Relaxed structures: P63/mmc BN(0001) on R-3 ZnTiO3(0001)

4 cells of BN(0001) on 1 of ZnTiO3(0001), with [1-210] along [1-210]; the film is strained by +1.3% and +1.3% in the plane and +0.5% along its normal. The learned potential PET-MAD placed the film on the substrate, for up to three pairs of terminations. DFT then relaxed up to 6 Å on each side of the interface, with the rest of the substrate held and the rest of the film rigid, and the same atoms of each slab alone.

The interface (24 B, 24 N, 24 O, 8 Ti and 8 Zn atoms), relaxed in r2SCAN+rVV10:
88
Lattice="5.0694 0 0 -2.5347 4.3902 0 0 0 50.4" pbc="T T F"
Zn 2.531 4.39 7.301
O 3.213 0.046 7.532
O 0.966 1.579 7.534
O 3.417 2.761 7.533
Ti -0.003 2.925 8.358
Ti 2.533 1.462 8.845
O -0.863 1.6 9.711
O 1.575 2.839 9.714
O -0.716 4.333 9.713
Zn 2.534 4.388 10.574
Zn 0 2.926 11.292
O 3.517 0.088 12.134
O 0.852 1.301 12.134
O 3.235 3.002 12.134
Ti 2.535 1.463 12.95
Ti 0 0 13.511
O 1.682 0.163 14.326
O 4.087 1.375 14.326
O 1.835 2.852 14.326
Zn 0 2.927 15.159
Zn 2.535 1.463 15.909
O 0.7 1.538 16.742
O -1.553 3.015 16.742
O 0.852 4.227 16.742
Ti 0 0 17.557
Ti 0 2.927 18.118
O -0.7 1.389 18.933
O 1.682 3.09 18.933
O -0.982 4.302 18.933
Zn 2.535 1.464 19.761
Zn 0 0.002 20.502
O 3.242 0.058 21.35
O 0.961 1.557 21.35
O 3.401 2.783 21.35
Ti 0 2.93 22.233
Ti 2.535 1.467 22.679
O -0.886 1.62 23.525
O 1.578 2.818 23.524
O -0.691 4.352 23.524
Zn 0 0.003 23.911
N 0.006 0.015 26.381
N 2.543 0.015 26.512
B 1.286 0.752 26.474
B 3.797 0.755 26.474
N -1.263 2.212 26.513
N 1.272 2.208 26.513
B 0.006 2.942 26.486
B 2.539 2.928 26.475
B -0.007 0.029 29.742
B 2.527 0.029 29.739
N 1.26 0.76 29.738
N 3.795 0.76 29.739
B -1.274 2.224 29.738
B 1.26 2.224 29.738
N -0.007 2.956 29.741
N 2.528 2.956 29.738
N -0.009 0.034 33.006
N 2.526 0.034 33.006
B 1.259 0.765 33.006
B 3.793 0.765 33.006
N -1.276 2.229 33.006
N 1.259 2.229 33.006
B -0.009 2.96 33.006
B 2.526 2.96 33.006
B -0.009 0.034 36.259
B 2.526 0.034 36.259
N 1.259 0.765 36.259
N 3.793 0.765 36.259
B -1.276 2.229 36.259
B 1.259 2.229 36.259
N -0.009 2.96 36.259
N 2.526 2.96 36.259
N -0.006 0.031 39.644
N 2.529 0.031 39.644
B 1.262 0.763 39.644
B 3.797 0.763 39.644
N -1.273 2.226 39.644
N 1.262 2.226 39.644
B -0.005 2.958 39.644
B 2.529 2.958 39.644
B -0.001 0.046 42.997
B 2.533 0.046 42.997
N 1.266 0.777 42.997
N 3.8 0.777 42.997
B -1.269 2.241 42.997
B 1.266 2.241 42.997
N -0.002 2.972 42.997
N 2.533 2.972 42.997

The strained slab of P63/mmc BN(0001) alone (24 B and 24 N atoms), relaxed in r2SCAN+rVV10:
48
Lattice="5.0694 0 0 -2.5347 4.3902 0 0 0 30.24" pbc="T T F"
N 0.007 0.042 6.755
N 2.542 0.042 6.754
B 1.275 0.774 6.756
B 3.81 0.773 6.756
N -1.26 2.237 6.754
N 1.275 2.237 6.754
B 0.008 2.969 6.756
B 2.542 2.969 6.756
B -0.01 0.036 10.11
B 2.525 0.036 10.11
N 1.257 0.768 10.11
N 3.792 0.768 10.111
B -1.277 2.231 10.11
B 1.258 2.231 10.11
N -0.01 2.963 10.111
N 2.524 2.963 10.111
N -0.008 0.04 13.496
N 2.527 0.04 13.496
B 1.26 0.772 13.496
B 3.794 0.772 13.496
N -1.275 2.235 13.496
N 1.26 2.235 13.496
B -0.008 2.967 13.496
B 2.527 2.967 13.496
B -0.008 0.04 16.749
B 2.527 0.04 16.749
N 1.26 0.772 16.749
N 3.794 0.772 16.749
B -1.275 2.235 16.749
B 1.26 2.235 16.749
N -0.008 2.967 16.749
N 2.527 2.967 16.749
N -0.005 0.037 20.133
N 2.53 0.037 20.133
B 1.263 0.769 20.133
B 3.798 0.769 20.133
N -1.272 2.233 20.133
N 1.262 2.233 20.133
B -0.004 2.964 20.133
B 2.53 2.964 20.133
B -0.001 0.052 23.486
B 2.534 0.052 23.486
N 1.267 0.784 23.486
N 3.801 0.784 23.486
B -1.268 2.247 23.486
B 1.267 2.247 23.486
N -0.001 2.979 23.486
N 2.534 2.979 23.486
